Relaxed point defects in In2BeGeN4 (Pmn21)

Each is one defect in a periodic cell, named by the atoms that it adds and removes. Nearby atoms may have rearranged, and its site needn't be the most stable one. Unless it was free, the lattice is the bulk crystal's, which may come from another functional.

Ge in place of one N atom (Be8Ge9In16N31, charge +4, atomic moments summing to 0.7 μB), loosely relaxed in r2SCAN+rVV10:
64
Lattice="6.4436 5.6949 -5.256 6.4436 -5.6949 -5.256 -6.4436 5.6949 -5.256" pbc="T T T"
N 6.445 4.938 -14.012
In 4.854 3.937 -13.072
In 8.035 3.936 -13.072
Be 3.191 6.569 -13.083
N 3.171 6.45 -11.353
N 1.406 4.019 -10.962
N 1.581 9.669 -11.006
N 4.777 3.943 -10.923
N 8.112 3.943 -10.923
In 1.602 1.835 -10.485
In 4.806 1.835 -10.502
In 8.082 1.835 -10.502
Ge 3.152 4.825 -10.477
In 1.646 7.62 -10.484
Be 0.001 10.522 -10.489
Be 6.443 4.822 -10.443
Ge 0 4.892 -9.771
N 6.444 4.932 -8.732
N 3.201 -0.649 -8.624
N 9.689 -0.648 -8.624
N 3.055 4.98 -8.605
N 6.445 -0.785 -8.382
N -1.652 1.728 -8.334
N 1.655 1.728 -8.333
N 4.801 1.782 -8.34
N 8.087 1.782 -8.34
N -1.648 7.503 -8.315
N 1.649 7.502 -8.315
In 4.695 -1.977 -8.112
In 8.195 -1.977 -8.115
Ge 0.001 0.879 -7.887
Ge 6.444 1.047 -7.903
In 4.797 3.906 -7.908
In 8.091 3.906 -7.909
Be 3.256 0.874 -7.827
Be -3.182 6.553 -7.823
Be 3.183 6.552 -7.823
Ge 0 6.763 -7.821
In -1.576 3.751 -7.694
In 1.577 3.752 -7.694
Be 6.448 -0.917 -6.662
N 3.275 0.754 -6.097
N -3.228 6.465 -6.103
N 3.23 6.464 -6.103
N 0.001 0.63 -6.032
N 6.445 0.708 -5.96
N 0.001 6.336 -6.001
N 5.04 -1.677 -5.705
N 4.865 3.974 -5.75
N -1.577 3.922 -5.557
N 1.58 3.921 -5.556
In 4.843 -3.861 -5.23
Ge 3.293 -0.871 -5.22
In -1.608 1.729 -5.247
In 1.61 1.728 -5.248
In 4.799 1.925 -5.228
Ge -3.267 4.836 -5.228
Be 0.001 4.781 -5.185
Ge 3.269 4.836 -5.228
N 3.389 -0.715 -3.349
N -1.661 1.654 -3.084
N 1.661 1.654 -3.085
Ge 0.001 0.859 -2.575
N 0.001 0.695 -0.729

Ge in place of one Be atom (Be7Ge9In16N32, charge +2), loosely relaxed in r2SCAN+rVV10:
64
Lattice="6.4436 5.6949 -5.256 6.4436 -5.6949 -5.256 -6.4436 5.6949 -5.256" pbc="T T T"
N 6.444 4.948 -14.028
In 4.848 3.879 -13.147
In 8.041 3.88 -13.147
Be 3.216 6.569 -13.121
N 3.204 6.445 -11.385
N 1.605 3.905 -11.031
N 4.852 3.935 -10.99
N 8.038 3.935 -10.99
N 1.587 9.66 -11.004
In 1.626 1.768 -10.507
In 4.827 1.833 -10.516
In 8.063 1.833 -10.518
Ge 3.262 4.821 -10.503
Be 6.444 4.814 -10.498
In 1.665 7.598 -10.507
Be 0.001 10.516 -10.503
N 6.444 4.946 -8.772
N 6.445 -0.751 -8.737
N 3.213 -0.672 -8.652
N 9.676 -0.672 -8.652
N 0.001 4.922 -8.671
N 3.199 5.01 -8.654
N -1.636 1.758 -8.36
N 1.638 1.758 -8.359
N 4.808 1.766 -8.354
N 8.081 1.766 -8.355
N -1.631 7.456 -8.36
N 1.633 7.457 -8.361
In 4.818 -1.86 -7.987
In 8.071 -1.86 -7.987
Ge 0.001 0.886 -7.89
Be 3.231 0.874 -7.864
Ge 6.445 0.915 -7.937
In 4.843 3.879 -7.905
In 8.045 3.879 -7.905
Be -3.213 6.569 -7.866
Ge 0.001 6.638 -7.855
Be 3.216 6.57 -7.867
In -1.654 3.829 -7.826
In 1.656 3.83 -7.826
N 3.242 0.75 -6.128
N -3.207 6.447 -6.138
N 3.209 6.447 -6.139
N 0.002 0.664 -6.037
N 6.445 0.776 -6.032
N 0.001 6.374 -6.015
N 4.842 -1.789 -5.776
N -1.583 3.928 -5.694
N 1.586 3.927 -5.693
N 4.859 3.965 -5.748
In 4.82 -3.927 -5.252
Ge 6.445 -0.912 -5.268
In -1.599 1.803 -5.267
In 1.602 1.803 -5.267
Ge -3.222 4.812 -5.255
Ge 3.224 4.813 -5.256
Ge 3.184 -0.875 -5.246
In 4.781 1.903 -5.25
Be 0.001 4.819 -5.229
N 3.246 -0.685 -3.397
N -1.641 1.739 -3.108
N 1.643 1.738 -3.107
Ge 0.001 0.887 -2.636
N 0.002 0.679 -0.778

Ge in place of one In atom (Be8Ge9In15N32, charge +1), loosely relaxed in r2SCAN+rVV10:
64
Lattice="6.4436 5.6949 -5.256 6.4436 -5.6949 -5.256 -6.4436 5.6949 -5.256" pbc="T T T"
N 6.448 4.924 -14.032
In 4.839 3.859 -13.169
In 8.047 3.852 -13.143
N 3.195 6.378 -11.401
N 1.675 3.674 -10.978
N 4.908 3.938 -11.003
N 8.024 3.945 -10.986
N 1.571 9.632 -11.012
Ge 1.631 1.8 -10.541
In 4.83 1.841 -10.533
In 8.06 1.821 -10.541
Ge 3.258 4.738 -10.518
Be 6.461 4.834 -10.516
In 1.614 7.507 -10.532
Be 0.037 10.515 -10.492
N 6.458 -0.774 -8.77
N -0.02 4.934 -8.776
N 6.452 4.971 -8.752
N 3.217 -0.698 -8.653
N 9.659 -0.702 -8.676
N 3.226 4.997 -8.671
N 1.616 1.745 -8.611
N 8.08 1.746 -8.374
N -1.653 1.756 -8.376
N 4.821 1.751 -8.375
N -1.65 7.446 -8.367
N 1.633 7.443 -8.37
Ge -0.015 0.884 -7.954
In 1.603 3.841 -7.967
In 4.838 -1.839 -7.916
In 8.059 -1.849 -7.895
Be 9.651 0.85 -7.886
Be 3.27 0.855 -7.911
Ge 6.451 0.874 -7.902
In -1.63 3.866 -7.901
In 4.853 3.865 -7.91
In 8.05 3.853 -7.923
Ge -0.007 6.58 -7.902
Be 3.231 6.557 -7.882
N 3.216 0.777 -6.174
N 0.017 0.712 -6.088
N 3.25 6.453 -6.145
N 6.591 -4.863 -5.976
N 6.446 0.647 -6.036
N -0.02 6.371 -6.039
N -3.357 6.545 -6.049
N 1.591 3.941 -5.805
N 4.891 3.973 -5.754
N 4.827 -1.739 -5.749
N -1.631 3.959 -5.745
In 4.834 -3.837 -5.274
Ge 3.2 -0.864 -5.268
In -1.632 1.813 -5.297
In 4.833 1.848 -5.287
In 1.615 1.854 -5.293
Be -0.006 4.817 -5.259
Ge 3.227 4.801 -5.286
Be 6.301 -0.863 -5.221
Ge -3.265 4.808 -5.25
N 3.211 -0.657 -3.395
N 1.66 1.766 -3.152
N -1.61 1.75 -3.115
Ge 0.044 0.926 -2.645
Be 3.181 0.914 -2.632

In in place of one N atom (Be8Ge8In17N31, charge +2), loosely relaxed in r2SCAN+rVV10:
64
Lattice="6.4436 5.6949 -5.256 6.4436 -5.6949 -5.256 -6.4436 5.6949 -5.256" pbc="T T T"
N 6.304 4.802 -13.999
In 4.727 3.772 -13.103
In 7.995 3.884 -13.145
N 3.175 6.468 -11.413
N 1.542 4.028 -11.071
In 1.614 1.937 -11.003
N 4.81 3.911 -10.959
N 7.997 3.956 -10.995
N 1.584 9.651 -10.942
In 8.056 1.843 -10.553
In 4.834 1.82 -10.48
Ge 3.2 4.836 -10.539
Be 6.395 4.785 -10.461
In 1.606 7.536 -10.478
N 6.398 -0.719 -8.769
N -0.031 4.968 -8.77
N 9.663 -0.664 -8.665
N 6.426 4.901 -8.735
N 3.278 5.152 -8.705
N 3.215 -0.558 -8.629
N -1.77 1.757 -8.352
N 8.158 1.785 -8.392
N -1.706 7.406 -8.387
In 2.058 1.52 -8.28
N 5.004 1.749 -8.337
N 1.603 7.477 -8.333
In 8.031 -1.776 -8.003
In 4.879 -1.895 -7.886
Ge 6.611 0.906 -7.867
Be 9.624 0.913 -7.883
In -1.609 3.855 -7.891
In 4.777 3.856 -7.921
In 8.045 3.869 -7.859
In 1.658 4.155 -7.856
Be -3.18 6.522 -7.909
Ge -0.051 6.619 -7.889
Be 3.232 6.633 -7.868
Ge -0.25 0.758 -7.847
Be 4.033 0.576 -7.666
N 3.224 0.774 -6.197
N -3.177 6.43 -6.155
N 3.217 6.452 -6.145
N 6.432 0.707 -6.016
N -0.012 6.383 -6.036
N -0.1 0.641 -5.944
N 4.839 3.951 -5.777
N 4.829 -1.735 -5.745
N -1.597 3.948 -5.715
N 1.57 3.945 -5.71
Ge 3.182 -0.91 -5.261
Be 6.427 -0.846 -5.252
In -1.687 1.842 -5.262
In 4.837 1.889 -5.258
Ge -3.224 4.809 -5.268
Ge 3.239 4.818 -5.26
In 4.807 -3.854 -5.238
In 1.533 1.825 -5.228
Be -0.049 4.841 -5.247
Be 6.394 4.797 -5.22
N 3.206 -0.692 -3.413
N -1.662 1.773 -3.107
N 1.584 1.751 -3.053
Ge -0.081 0.842 -2.644
N -0.038 0.67 -0.76

In in place of one N atom (Be8Ge8In17N31, charge +4), loosely relaxed in r2SCAN+rVV10:
64
Lattice="6.4436 5.6949 -5.256 6.4436 -5.6949 -5.256 -6.4436 5.6949 -5.256" pbc="T T T"
N 6.397 5.093 -13.912
In 4.794 3.619 -13.213
In 8.035 3.757 -13.167
Ge 5.261 6.218 -12.799
N 3.481 6.431 -11.508
N 4.936 3.944 -11.06
N 1.651 4.034 -11.034
N 8.052 3.972 -11.026
N 1.614 9.671 -10.932
In 1.663 1.947 -10.773
In 8.103 1.859 -10.558
In 1.724 7.536 -10.59
In 4.908 1.84 -10.521
Be 0.045 4.848 -10.509
Ge 3.319 4.804 -10.544
Be 6.511 4.806 -10.515
Be -0.016 10.565 -10.474
N 6.457 -0.726 -8.79
N 0.037 4.906 -8.781
N 6.476 4.978 -8.784
N 9.768 -0.635 -8.661
N 3.29 5.022 -8.695
N 3.189 -0.581 -8.625
N -1.926 1.896 -8.464
N -1.606 7.329 -8.451
N 4.924 1.784 -8.362
N 8.062 1.824 -8.396
N 1.688 7.412 -8.436
In 1.44 1.033 -8.037
Be 9.475 1.022 -8
In 4.889 -1.827 -7.877
In 8.085 -1.744 -7.936
Ge 6.533 0.906 -7.903
In -1.599 3.922 -7.888
In 1.666 3.917 -7.923
In 4.894 3.899 -7.882
In 8.069 3.918 -7.87
Be -3.174 6.55 -7.893
Ge 0.06 6.546 -7.923
Be 3.258 6.573 -7.88
Be 3.836 0.711 -7.764
N 3.22 0.785 -6.201
N 3.259 6.467 -6.163
N 0.024 0.754 -6.115
N 0.055 6.4 -6.066
N -3.155 6.489 -6.141
N 6.538 0.7 -6.047
N 4.889 -1.693 -5.75
N 1.643 3.963 -5.755
N -1.562 4.016 -5.726
N 4.921 3.962 -5.72
In 4.857 -3.81 -5.313
Ge 3.237 -0.887 -5.266
In 4.91 1.845 -5.329
Ge 3.289 4.84 -5.293
Ge -3.199 4.859 -5.265
Be 0.023 4.868 -5.27
In 1.675 1.911 -5.167
In -1.539 1.98 -5.151
N 3.22 -0.654 -3.419
N -1.609 1.783 -3.064
N 1.664 1.799 -3.053
Ge 0.018 0.896 -2.626
N 0.033 0.712 -0.756

In in place of one N atom (Be8Ge8In17N31, charge -2), loosely relaxed in r2SCAN+rVV10:
64
Lattice="6.4436 5.6949 -5.256 6.4436 -5.6949 -5.256 -6.4436 5.6949 -5.256" pbc="T T T"
N 6.353 4.857 -14.022
In 4.784 3.84 -13.073
In 8.059 3.991 -13.141
N 3.213 6.489 -11.391
N 1.568 4.064 -11.199
N 8.056 3.945 -10.984
N 1.62 9.62 -10.959
In 1.608 1.88 -10.939
N 4.809 3.897 -10.931
In 8.085 1.846 -10.552
Ge 3.174 4.831 -10.546
Be 6.414 4.761 -10.458
Be 0.058 4.865 -10.535
In 4.737 1.793 -10.443
In 1.651 7.537 -10.429
N 6.426 4.816 -8.759
N -0.036 5.134 -8.806
N 3.326 -0.716 -8.658
N 6.423 -0.726 -8.746
N 3.259 5.191 -8.704
N 9.702 -0.648 -8.627
N -1.821 1.734 -8.353
N 8.153 1.76 -8.394
In 1.894 1.919 -8.418
N -1.725 7.489 -8.378
N 5.002 1.714 -8.312
N 1.618 7.561 -8.288
In 8.064 -1.863 -8.098
In 4.905 -1.889 -7.854
Ge -0.204 0.837 -7.864
Ge 6.596 0.884 -7.854
Be 9.632 0.915 -7.872
In -1.479 3.825 -7.925
In 4.718 3.823 -7.929
In 8.072 3.837 -7.863
Ge -0.069 6.725 -7.873
Be 3.309 6.661 -7.866
Be 3.713 0.71 -7.774
In 1.581 4.319 -7.715
N -3.147 6.359 -6.259
N 3.35 0.661 -6.098
N 3.28 6.488 -6.13
N -0.086 0.587 -5.958
N 6.497 0.737 -6.002
N -0.022 6.437 -6.014
N -1.521 3.944 -5.751
N 4.856 3.936 -5.772
N 4.929 -1.791 -5.707
N 1.602 4.059 -5.553
In 1.625 1.824 -5.474
In -1.623 1.851 -5.268
In 4.865 1.857 -5.254
Ge -3.173 4.787 -5.285
Be 6.431 4.787 -5.268
In 4.947 -3.891 -5.228
Ge 3.278 -0.959 -5.222
Be -0.005 4.869 -5.203
Ge 3.286 4.855 -5.22
N 3.265 -0.77 -3.382
N 1.625 1.688 -3.215
N -1.608 1.758 -3.127
Ge -0.02 0.805 -2.737
Be 3.272 0.798 -2.686
N -0.023 0.578 -0.897

In in place of one N atom (Be8Ge8In17N31, charge -4), loosely relaxed in r2SCAN+rVV10:
64
Lattice="6.4436 5.6949 -5.256 6.4436 -5.6949 -5.256 -6.4436 5.6949 -5.256" pbc="T T T"
N 6.286 4.909 -14.229
In 4.813 3.878 -13.069
In 7.87 4.051 -13.067
N 3.822 6.018 -11.736
N 1.588 3.971 -11.005
N 1.445 9.669 -11.016
N 8.09 3.815 -10.878
N 4.896 3.642 -10.838
In 8.075 1.717 -10.478
Ge 3.297 4.72 -10.53
In 1.527 1.88 -10.353
Be 0.041 4.863 -10.433
In 4.696 1.62 -10.288
Be 6.469 4.307 -10.295
In 1.758 7.593 -10.336
N 9.612 -0.826 -8.753
N 6.512 -0.845 -8.718
N -1.976 1.812 -8.736
N 6.367 4.767 -8.704
N -0.066 4.961 -8.705
N 3.191 5.218 -8.748
N 3.119 -0.606 -8.638
N 2.772 2.338 -8.564
Ge -0.142 1.138 -8.543
N 8.199 1.649 -8.31
N -1.737 7.44 -8.348
N 5.106 1.57 -8.183
N 1.454 7.583 -8.177
Be 9.734 0.778 -8.037
In 4.607 3.689 -7.998
In 8.07 -1.977 -7.868
In 4.781 -1.683 -7.889
In -1.637 3.749 -7.873
In 8.031 3.757 -7.857
In 1.601 3.925 -7.946
Be 3.138 6.629 -7.861
Ge 6.665 0.768 -7.758
Be 3.417 0.98 -7.818
Ge -0.11 6.615 -7.792
In -0.421 0.517 -6.216
N 3.151 6.359 -6.188
N 3.152 0.767 -6.071
N -3.362 6.499 -6.12
N 6.612 0.711 -5.875
N 4.782 3.854 -5.858
N -0.057 6.374 -5.936
N 1.516 3.981 -5.792
N 4.871 -1.618 -5.747
N -1.671 4.14 -5.742
In 4.774 -3.794 -5.6
Be 6.342 4.775 -5.399
In 4.865 1.803 -5.265
In 1.508 1.926 -5.275
Ge 3.202 4.73 -5.331
Ge -3.391 4.856 -5.28
Ge 3.205 -0.882 -5.178
Be -0.028 4.824 -5.232
In -2.062 2.142 -5.002
N 3.189 -0.72 -3.325
N 1.615 1.656 -3.14
N -1.645 1.85 -2.884
Ge -0.04 0.798 -2.694
Be 3.155 0.85 -2.588
N -0.055 0.617 -0.879

In in place of one N atom (Be8Ge8In17N31, charge +3, atomic moments summing to 0.7 μB), loosely relaxed in r2SCAN+rVV10:
64
Lattice="6.4436 5.6949 -5.256 6.4436 -5.6949 -5.256 -6.4436 5.6949 -5.256" pbc="T T T"
N 6.442 5.086 -13.951
In 4.808 3.654 -13.189
In 8.042 3.777 -13.167
Ge 5.266 6.181 -12.811
N 3.441 6.447 -11.488
N 4.925 3.93 -11.015
N 1.644 4.024 -11.035
N 8.054 3.973 -11.019
N 1.619 9.672 -10.943
In 1.664 1.932 -10.764
In 8.102 1.859 -10.559
In 1.725 7.538 -10.567
In 4.902 1.835 -10.51
Ge 3.305 4.813 -10.539
Be 6.511 4.805 -10.511
Be 0.042 4.855 -10.51
Be -0.004 10.565 -10.493
N 6.458 -0.728 -8.783
N 0.031 4.932 -8.786
N 6.479 4.968 -8.782
N 9.745 -0.637 -8.672
N 3.277 5.034 -8.69
N 3.215 -0.599 -8.63
N -1.92 1.889 -8.459
N 4.927 1.778 -8.352
N 8.067 1.819 -8.397
N -1.616 7.357 -8.441
N 1.681 7.427 -8.415
In 1.436 1.049 -8.062
Be 9.48 1.014 -7.993
In 4.891 -1.841 -7.88
In 8.086 -1.758 -7.94
Ge 6.537 0.903 -7.895
In -1.591 3.919 -7.895
In 1.651 3.921 -7.919
In 4.88 3.9 -7.892
In 8.077 3.912 -7.873
Be -3.174 6.556 -7.896
Ge 0.049 6.564 -7.917
Be 3.254 6.581 -7.882
Be 3.838 0.703 -7.767
N 3.228 0.783 -6.204
N 3.261 6.472 -6.165
N 0.035 0.747 -6.116
N 0.051 6.4 -6.058
N -3.149 6.477 -6.147
N 6.531 0.708 -6.04
N 4.891 -1.696 -5.748
N -1.55 4.009 -5.734
N 1.636 3.973 -5.745
N 4.919 3.97 -5.728
In 4.86 -3.814 -5.307
Ge 3.239 -0.884 -5.266
In 4.906 1.856 -5.32
Ge -3.19 4.847 -5.268
Ge 3.28 4.841 -5.295
Be 0.025 4.866 -5.266
In 1.668 1.913 -5.179
In -1.543 1.967 -5.17
N 3.226 -0.65 -3.42
N -1.607 1.773 -3.078
N 1.669 1.792 -3.059
Ge 0.021 0.894 -2.638
N 0.027 0.71 -0.773

In in place of one N atom (Be8Ge8In17N31, charge +1, atomic moments summing to 0.7 μB), loosely relaxed in r2SCAN+rVV10:
64
Lattice="6.4436 5.6949 -5.256 6.4436 -5.6949 -5.256 -6.4436 5.6949 -5.256" pbc="T T T"
N 6.311 4.828 -14.003
In 8.004 3.914 -13.151
In 4.744 3.787 -13.09
N 3.171 6.465 -11.402
N 1.532 4.01 -11.096
In 1.648 1.882 -10.981
N 7.998 3.951 -10.999
N 4.794 3.902 -10.945
N 1.59 9.643 -10.944
In 4.797 1.806 -10.473
In 8.052 1.847 -10.548
Be -0.004 4.843 -10.508
Ge 3.17 4.823 -10.532
Be 6.388 4.774 -10.459
In 1.609 7.536 -10.464
N -0.025 4.99 -8.766
N 6.397 -0.716 -8.748
N 6.418 4.877 -8.739
N 3.254 5.163 -8.7
N 9.673 -0.657 -8.634
N 3.241 -0.607 -8.637
In 2.014 1.665 -8.364
N -1.78 1.76 -8.353
N 8.146 1.78 -8.386
N -1.703 7.426 -8.399
N 4.987 1.743 -8.327
N 1.601 7.498 -8.32
In 8.033 -1.804 -8.02
In 4.879 -1.9 -7.883
Ge 6.596 0.902 -7.852
Be 9.619 0.912 -7.871
In -1.593 3.857 -7.892
In 4.748 3.857 -7.923
In 8.044 3.865 -7.858
Ge -0.058 6.638 -7.885
Be 3.235 6.643 -7.863
Ge -0.236 0.788 -7.843
In 1.64 4.196 -7.762
Be 3.964 0.58 -7.692
N 3.236 0.75 -6.189
N -3.136 6.376 -6.23
N 3.224 6.464 -6.133
N 6.438 0.712 -6.002
N -0.018 6.394 -6.029
N -0.104 0.618 -5.944
N 4.835 3.954 -5.772
N 4.843 -1.746 -5.74
N -1.577 3.932 -5.717
N 1.571 3.991 -5.613
Ge 3.191 -0.922 -5.267
In -1.681 1.83 -5.262
In 1.539 1.833 -5.294
In 4.829 1.885 -5.268
Ge -3.209 4.799 -5.276
In 4.838 -3.859 -5.24
Be -0.038 4.85 -5.22
Ge 3.249 4.837 -5.226
Be 6.397 4.803 -5.229
N 3.211 -0.716 -3.425
N 1.59 1.732 -3.101
N -1.657 1.767 -3.113
Ge -0.069 0.835 -2.669
Be 3.27 0.812 -2.682
N -0.041 0.652 -0.801

In in place of one N atom (Be8Ge8In17N31, charge -1, atomic moments summing to 0.7 μB), loosely relaxed in r2SCAN+rVV10:
64
Lattice="6.4436 5.6949 -5.256 6.4436 -5.6949 -5.256 -6.4436 5.6949 -5.256" pbc="T T T"
N 6.35 4.86 -14.019
In 8.048 3.969 -13.153
In 4.791 3.826 -13.078
N 3.201 6.478 -11.396
N 1.555 4.032 -11.166
In 1.657 1.849 -10.956
N 8.04 3.945 -10.996
N 1.618 9.629 -10.958
N 4.807 3.897 -10.935
In 8.076 1.847 -10.553
In 4.757 1.795 -10.453
Ge 3.169 4.823 -10.541
Be 6.411 4.761 -10.464
Be 0.042 4.854 -10.523
In 1.643 7.538 -10.442
N 6.43 4.837 -8.755
N -0.015 5.074 -8.786
N 3.312 -0.696 -8.656
N 6.419 -0.714 -8.739
N 3.26 5.193 -8.708
N 9.713 -0.644 -8.616
N -1.788 1.754 -8.359
N 8.157 1.767 -8.392
In 1.945 1.899 -8.436
N -1.708 7.474 -8.401
N 5 1.728 -8.317
N 1.615 7.542 -8.302
In 8.065 -1.831 -8.072
In 4.906 -1.894 -7.87
Ge -0.192 0.834 -7.863
Be 9.641 0.918 -7.869
In -1.521 3.848 -7.912
In 4.727 3.842 -7.931
In 8.071 3.848 -7.865
Ge -0.063 6.695 -7.885
Be 3.29 6.662 -7.868
Be 3.797 0.653 -7.769
Ge 6.599 0.897 -7.85
In 1.616 4.297 -7.687
N -3.11 6.341 -6.275
N 3.302 0.696 -6.151
N 3.265 6.48 -6.132
N -0.081 0.595 -5.962
N 6.481 0.729 -5.998
N -0.014 6.422 -6.025
N 4.859 3.947 -5.773
N 4.903 -1.769 -5.724
N -1.526 3.929 -5.738
N 1.605 4.05 -5.53
In 1.594 1.843 -5.41
Ge 3.248 -0.942 -5.251
In -1.636 1.832 -5.27
In 4.848 1.868 -5.277
Ge -3.171 4.785 -5.286
Be 6.432 4.798 -5.257
In 4.918 -3.873 -5.241
Be -0.01 4.868 -5.198
Ge 3.292 4.857 -5.206
N 3.248 -0.749 -3.413
N 1.622 1.706 -3.172
N -1.614 1.763 -3.126
Ge -0.029 0.814 -2.717
Be 3.28 0.802 -2.701
N -0.023 0.605 -0.87

In in place of one Be atom (Be7Ge8In17N32, charge +1), relaxed in r2SCAN+rVV10:
64
Lattice="6.4436 5.6949 -5.256 6.4436 -5.6949 -5.256 -6.4436 5.6949 -5.256" pbc="T T T"
N 6.444 4.961 -14.035
In 4.856 3.882 -13.152
In 8.033 3.882 -13.152
Be 3.216 6.574 -13.123
N 3.208 6.443 -11.387
N 1.829 3.79 -11.099
N 4.923 3.957 -11
N 7.967 3.957 -11
N 1.593 9.673 -10.999
In 1.655 1.74 -10.505
In 4.817 1.861 -10.535
In 8.073 1.862 -10.535
Ge 3.313 4.804 -10.519
Be 6.444 4.806 -10.506
In 1.675 7.607 -10.496
Be 0.001 10.524 -10.503
N 6.444 4.946 -8.765
N 3.198 -0.661 -8.656
N 6.444 -0.738 -8.693
N 9.69 -0.661 -8.656
N 3.21 5.005 -8.664
N 0.001 4.903 -8.488
N -1.637 1.76 -8.356
N 1.639 1.76 -8.356
N 4.783 1.782 -8.39
N 8.106 1.782 -8.39
N -1.627 7.457 -8.347
N 1.629 7.457 -8.346
In 4.792 -1.87 -8.002
In 8.097 -1.87 -8.002
Ge 6.445 0.971 -7.954
Ge 0.001 0.898 -7.89
Be 3.231 0.879 -7.867
In 4.846 3.877 -7.895
In 8.043 3.877 -7.895
Be -3.213 6.558 -7.873
Be 3.216 6.558 -7.873
In -1.67 3.829 -7.8
In 1.672 3.829 -7.8
Ge 0.001 6.622 -7.805
N -3.186 6.426 -6.154
N 3.189 6.426 -6.154
N 3.239 0.748 -6.131
N 6.445 0.972 -6.097
N 0.001 0.672 -6.038
N 0.002 6.395 -5.958
N 4.618 -1.905 -5.843
N -1.583 3.922 -5.661
N 1.586 3.921 -5.661
N 4.853 3.978 -5.743
In 6.445 -0.958 -5.308
Ge 3.133 -0.891 -5.262
In -1.605 1.799 -5.27
In 1.607 1.798 -5.27
Ge -3.217 4.81 -5.252
Ge 3.219 4.81 -5.252
In 4.792 -3.955 -5.249
In 4.771 1.912 -5.241
Be 0.001 4.831 -5.197
N 3.235 -0.69 -3.408
N -1.642 1.724 -3.121
N 1.644 1.724 -3.121
Ge 0.001 0.891 -2.638
N 0.001 0.691 -0.777

In in place of one Ge atom (Be8Ge7In17N32, charge -1), loosely relaxed in r2SCAN+rVV10:
64
Lattice="6.4436 5.6949 -5.256 6.4436 -5.6949 -5.256 -6.4436 5.6949 -5.256" pbc="T T T"
N 6.444 4.733 -14.095
In 4.827 3.847 -13.136
In 8.061 3.848 -13.136
N 3.219 6.458 -11.396
N 4.85 3.93 -10.972
N 8.037 3.932 -10.972
N 1.578 3.963 -11.008
N 1.612 9.617 -11.028
In 1.638 1.85 -10.546
In 4.825 1.819 -10.518
In 8.063 1.819 -10.517
Be 0 4.825 -10.5
Ge 3.217 4.817 -10.522
In 1.618 7.531 -10.512
Be 6.449 4.836 -10.432
N 6.444 -0.751 -8.76
N 0 4.933 -8.759
N 3.22 -0.678 -8.654
N 9.667 -0.678 -8.654
N 6.445 4.916 -8.703
N 3.237 5.042 -8.668
N 4.835 1.741 -8.367
N 8.054 1.741 -8.366
N -1.862 1.855 -8.427
N 1.863 1.854 -8.428
N -1.646 7.429 -8.357
N 1.647 7.43 -8.356
In 4.835 -1.821 -7.902
In 8.052 -1.821 -7.902
In 0 0.907 -7.917
Be 3.256 0.917 -7.893
Ge 6.444 0.889 -7.88
Be 9.632 0.917 -7.892
In 4.814 3.841 -7.917
In 8.076 3.841 -7.916
In -1.63 3.887 -7.894
In 1.63 3.887 -7.893
Be -3.223 6.568 -7.868
Ge 0.001 6.58 -7.889
Be 3.225 6.567 -7.866
N 3.226 0.764 -6.141
N -3.21 6.433 -6.144
N 3.21 6.434 -6.143
N 6.444 0.69 -6.016
N 0.001 6.375 -6.028
N 4.866 -1.732 -5.752
N 0.002 0.684 -5.837
N 4.833 3.923 -5.773
N -1.58 3.944 -5.726
N 1.581 3.945 -5.726
In 4.807 -3.845 -5.289
Ge 3.228 -0.877 -5.267
In 4.827 1.836 -5.258
Ge -3.225 4.8 -5.259
Ge 3.226 4.8 -5.259
Be 6.444 4.76 -5.259
In -1.623 1.836 -5.236
In 1.626 1.838 -5.237
Be 0 4.818 -5.239
N 3.208 -0.653 -3.413
N -1.64 1.763 -3.065
N 1.642 1.764 -3.066
Ge 0.001 0.883 -2.612
N 0.001 0.677 -0.741
